Relaxed structures from a DFT study of F2 adsorbed on amorphous Al2O3 with 7.2 OH per nm²

They can include metastable forms and reference structures, such as a clean host or a free molecule. Learned potentials proposed many of the starting structures, and made any amorphous part.

A slab (Al36F2H14O61), relaxed in r2SCAN+rVV10 with the first 52 atoms held:
113
Lattice="10.3634 0 0 -0.0736 10.699 0 0 0 29" pbc="T T F"
H 0.559 4.656 5
H 9.607 0.713 5.199
H 5.632 10.403 5.731
O 0.467 5.129 5.829
O 9.748 10.666 5.761
H 9.216 6.821 6.071
O 5.081 10.394 6.52
H 5.85 3.325 6.611
H 1.074 0.032 6.696
O 8.667 6.339 6.703
O 9.895 2.857 6.856
O 7.309 9.059 6.923
O 7.394 1.112 7.008
O 5.21 2.731 7.013
O 2.407 3.369 7.13
Al 9.449 4.684 7.081
Al 1.776 5.05 7.104
O 2.843 6.349 7.106
Al 8.641 10.293 7.097
O 1.708 0.529 7.281
Al 1.059 2.227 7.485
Al 5.694 1.061 7.626
O 7.882 4.029 7.639
O 9.609 8.793 7.656
Al 8.473 2.212 7.85
Al 5.698 9.097 7.78
Al 8.071 7.673 7.858
O 3.776 9.044 8.201
Al 3.864 3.176 8.336
O 0.419 4.942 8.326
O 9.387 0.712 8.424
Al 3.141 7.388 8.432
O 4.031 1.361 8.509
O 6.329 7.542 8.528
Al 2.936 10.63 8.5
O 5.972 10.427 8.972
Al 6.879 4.149 9.114
O 0.801 2.328 9.245
O 5.134 4.168 9.174
Al 10.305 8.272 9.16
O 1.593 7.613 9.329
O 9.011 7.104 9.36
O 7.605 2.534 9.503
O 2.728 4.054 9.619
Al 0.226 0.58 9.739
O 4.096 6.629 9.674
Al 0.954 4.024 9.782
O 1.936 10.629 9.955
O 7.274 5.504 10.122
Al 5.875 6.843 10.183
O 9.971 9.604 10.252
Al 4.009 4.947 10.604
Al 5.883 10.117 10.642
Al 8.89 5.932 10.703
O 10.061 4.553 10.954
Al 8.009 1.817 11.092
Al 1.993 7.266 11.079
O 9.739 1.324 11.211
O 6.373 8.45 11.198
O 4.386 10.526 11.517
O 6.877 0.553 11.579
O 2.485 5.653 11.573
O 5.234 5.973 11.619
O 0.285 7.43 11.673
Al 2.548 10.41 11.682
O 4.515 3.569 11.771
Al 10.099 9.127 11.894
O 2.74 8.54 12.053
O 7.62 3.12 12.178
O 2.313 1.427 12.328
O 8.621 5.929 12.511
O 0.879 10.23 12.536
Al 0.386 1.209 12.719
Al 3.494 2.591 12.837
Al 6.01 3.336 12.792
Al 9.686 4.372 12.817
Al 7.073 8.516 12.883
O 8.823 8.613 12.947
Al 5.367 0.24 13.038
O 0.316 2.925 13.317
Al 2.275 5.353 13.315
Al 5.141 6.143 13.322
O 5.067 1.907 13.501
O 0.559 5.526 13.542
Al 9.97 7.054 13.473
H 1.245 3.249 13.656
O 2.644 3.748 13.807
O 6.492 7.152 13.806
O 6.626 10.001 13.798
O 9.386 0.939 13.928
O 6.052 4.722 13.919
O 3.5 6.583 13.877
Al 2.842 8.331 13.893
O 3.877 9.95 13.946
Al 7.653 5.636 14.101
O 1.014 8.061 14.203
O 8.658 4.136 14.337
Al 8.057 10.646 14.696
Al 9.157 2.515 14.889
O 8.861 6.754 14.937
H 3.916 10.117 14.899
H 0.828 8.408 15.092
H 8.579 7.61 15.342
O 7.616 1.551 15.417
O 3.128 8.448 15.745
O 8.489 9.366 15.76
H 7.152 1.699 16.242
H 3.074 7.631 16.249
O 10.153 2.51 16.274
H 9.201 9.498 16.409
H 0.246 3.289 16.585
F 1.586 9.114 16.609
F 0.258 9.639 17.408

A slab (Al36F2H14O61), relaxed in r2SCAN+rVV10 with the first 52 atoms held:
113
Lattice="10.3634 0 0 -0.0736 10.699 0 0 0 29" pbc="T T F"
H 0.559 4.656 5
H 9.607 0.713 5.199
H 5.632 10.403 5.731
O 0.467 5.129 5.829
O 9.748 10.666 5.761
H 9.216 6.821 6.071
O 5.081 10.394 6.52
H 5.85 3.325 6.611
H 1.074 0.032 6.696
O 8.667 6.339 6.703
O 9.895 2.857 6.856
O 7.309 9.059 6.923
O 7.394 1.112 7.008
O 5.21 2.731 7.013
O 2.407 3.369 7.13
Al 9.449 4.684 7.081
Al 1.776 5.05 7.104
O 2.843 6.349 7.106
Al 8.641 10.293 7.097
O 1.708 0.529 7.281
Al 1.059 2.227 7.485
Al 5.694 1.061 7.626
O 7.882 4.029 7.639
O 9.609 8.793 7.656
Al 8.473 2.212 7.85
Al 5.698 9.097 7.78
Al 8.071 7.673 7.858
O 3.776 9.044 8.201
Al 3.864 3.176 8.336
O 0.419 4.942 8.326
O 9.387 0.712 8.424
Al 3.141 7.388 8.432
O 4.031 1.361 8.509
O 6.329 7.542 8.528
Al 2.936 10.63 8.5
O 5.972 10.427 8.972
Al 6.879 4.149 9.114
O 0.801 2.328 9.245
O 5.134 4.168 9.174
Al 10.305 8.272 9.16
O 1.593 7.613 9.329
O 9.011 7.104 9.36
O 7.605 2.534 9.503
O 2.728 4.054 9.619
Al 0.226 0.58 9.739
O 4.096 6.629 9.674
Al 0.954 4.024 9.782
O 1.936 10.629 9.955
O 7.274 5.504 10.122
Al 5.875 6.843 10.183
O 9.971 9.604 10.252
Al 4.009 4.947 10.604
Al 5.887 10.124 10.643
Al 8.891 5.935 10.699
O 10.046 4.543 10.944
Al 8.018 1.816 11.086
Al 1.99 7.264 11.083
O 9.744 1.325 11.211
O 6.37 8.45 11.194
O 4.389 10.538 11.507
O 6.891 0.555 11.576
O 2.477 5.646 11.576
O 5.237 5.966 11.618
O 0.266 7.416 11.659
Al 2.551 10.392 11.688
O 4.522 3.558 11.762
Al 10.095 9.117 11.896
O 2.731 8.537 12.059
O 7.647 3.129 12.177
O 2.308 1.423 12.332
O 8.602 5.923 12.509
O 0.875 10.22 12.536
Al 0.389 1.195 12.716
Al 3.515 2.566 12.821
Al 6.023 3.336 12.78
Al 9.646 4.349 12.796
Al 7.066 8.504 12.874
O 8.816 8.612 12.959
Al 5.349 0.226 13.052
O 0.293 2.91 13.319
Al 2.259 5.376 13.329
Al 5.131 6.143 13.322
O 5.085 1.909 13.497
O 0.533 5.493 13.516
Al 9.956 7.027 13.457
H 1.205 3.242 13.643
O 2.65 3.744 13.778
O 6.49 7.144 13.806
O 6.627 9.99 13.789
O 9.391 0.927 13.931
O 6.045 4.715 13.914
O 3.5 6.581 13.862
Al 2.85 8.335 13.934
O 3.891 9.985 13.915
Al 7.639 5.628 14.101
O 0.988 8.02 14.17
O 8.645 4.129 14.344
Al 8.047 10.647 14.668
Al 9.158 2.511 14.884
O 8.856 6.734 14.94
H 3.896 10.044 14.888
H 0.868 8.282 15.092
H 8.576 7.58 15.35
O 7.611 1.55 15.389
F 2.38 4.643 15.733
O 3.001 8.6 15.691
O 8.489 9.403 15.793
H 7.017 1.75 16.113
O 10.146 2.479 16.279
H 3.021 7.843 16.277
H 0.316 3.229 16.54
H 8.987 9.639 16.576
F 2.124 5.459 16.943

A slab (Al36F2H14O61), relaxed in r2SCAN+rVV10 with the first 52 atoms held:
113
Lattice="10.3634 0 0 -0.0736 10.699 0 0 0 29" pbc="T T F"
H 0.559 4.656 5
H 9.607 0.713 5.199
H 5.632 10.403 5.731
O 0.467 5.129 5.829
O 9.748 10.666 5.761
H 9.216 6.821 6.071
O 5.081 10.394 6.52
H 5.85 3.325 6.611
H 1.074 0.032 6.696
O 8.667 6.339 6.703
O 9.895 2.857 6.856
O 7.309 9.059 6.923
O 7.394 1.112 7.008
O 5.21 2.731 7.013
O 2.407 3.369 7.13
Al 9.449 4.684 7.081
Al 1.776 5.05 7.104
O 2.843 6.349 7.106
Al 8.641 10.293 7.097
O 1.708 0.529 7.281
Al 1.059 2.227 7.485
Al 5.694 1.061 7.626
O 7.882 4.029 7.639
O 9.609 8.793 7.656
Al 8.473 2.212 7.85
Al 5.698 9.097 7.78
Al 8.071 7.673 7.858
O 3.776 9.044 8.201
Al 3.864 3.176 8.336
O 0.419 4.942 8.326
O 9.387 0.712 8.424
Al 3.141 7.388 8.432
O 4.031 1.361 8.509
O 6.329 7.542 8.528
Al 2.936 10.63 8.5
O 5.972 10.427 8.972
Al 6.879 4.149 9.114
O 0.801 2.328 9.245
O 5.134 4.168 9.174
Al 10.305 8.272 9.16
O 1.593 7.613 9.329
O 9.011 7.104 9.36
O 7.605 2.534 9.503
O 2.728 4.054 9.619
Al 0.226 0.58 9.739
O 4.096 6.629 9.674
Al 0.954 4.024 9.782
O 1.936 10.629 9.955
O 7.274 5.504 10.122
Al 5.875 6.843 10.183
O 9.971 9.604 10.252
Al 4.009 4.947 10.604
Al 5.922 10.142 10.639
Al 8.901 5.928 10.709
O 10.029 4.531 10.943
Al 8.06 1.841 11.087
Al 1.992 7.251 11.077
O 9.764 1.307 11.241
O 6.379 8.468 11.19
O 4.415 10.546 11.479
O 6.907 0.597 11.578
O 2.474 5.635 11.576
O 5.228 5.978 11.622
O 4.566 3.545 11.74
O 0.269 7.404 11.653
Al 2.586 10.382 11.665
Al 10.109 9.117 11.897
O 2.76 8.522 12.037
O 7.738 3.159 12.221
O 2.385 1.421 12.322
O 8.575 5.919 12.522
O 0.927 10.216 12.475
Al 0.522 1.211 12.697
Al 6.062 3.384 12.745
Al 3.533 2.616 12.844
Al 9.546 4.255 12.855
Al 7.066 8.529 12.863
O 8.809 8.601 12.931
Al 5.333 0.25 13.022
O 0.293 2.885 13.246
Al 2.219 5.338 13.323
Al 5.08 6.161 13.323
Al 9.945 7.003 13.435
O 5.145 1.939 13.521
O 0.491 5.459 13.535
H 1.147 3.235 13.638
O 2.691 3.761 13.81
O 6.431 7.197 13.807
O 6.617 10.026 13.782
O 9.477 0.649 13.946
O 6.035 4.749 13.892
O 3.448 6.58 13.878
Al 2.821 8.34 13.907
O 3.887 10.009 13.878
Al 7.589 5.742 14.108
O 0.961 8.037 14.131
O 8.569 4.253 14.447
Al 7.996 0.002 14.768
O 0.309 0.586 14.818
O 8.831 6.824 14.935
H 3.861 10.058 14.853
H 0.814 8.385 15.02
H 6.413 1.784 15.181
O 7.364 1.628 15.302
H 8.563 7.668 15.344
H 0.122 1.354 15.422
O 2.956 8.676 15.656
Al 8.304 3.156 15.75
O 8.327 9.51 15.931
F 9.719 2.423 16.31
H 3.037 7.955 16.279
H 8.828 9.69 16.727
F 7.364 3.905 16.89
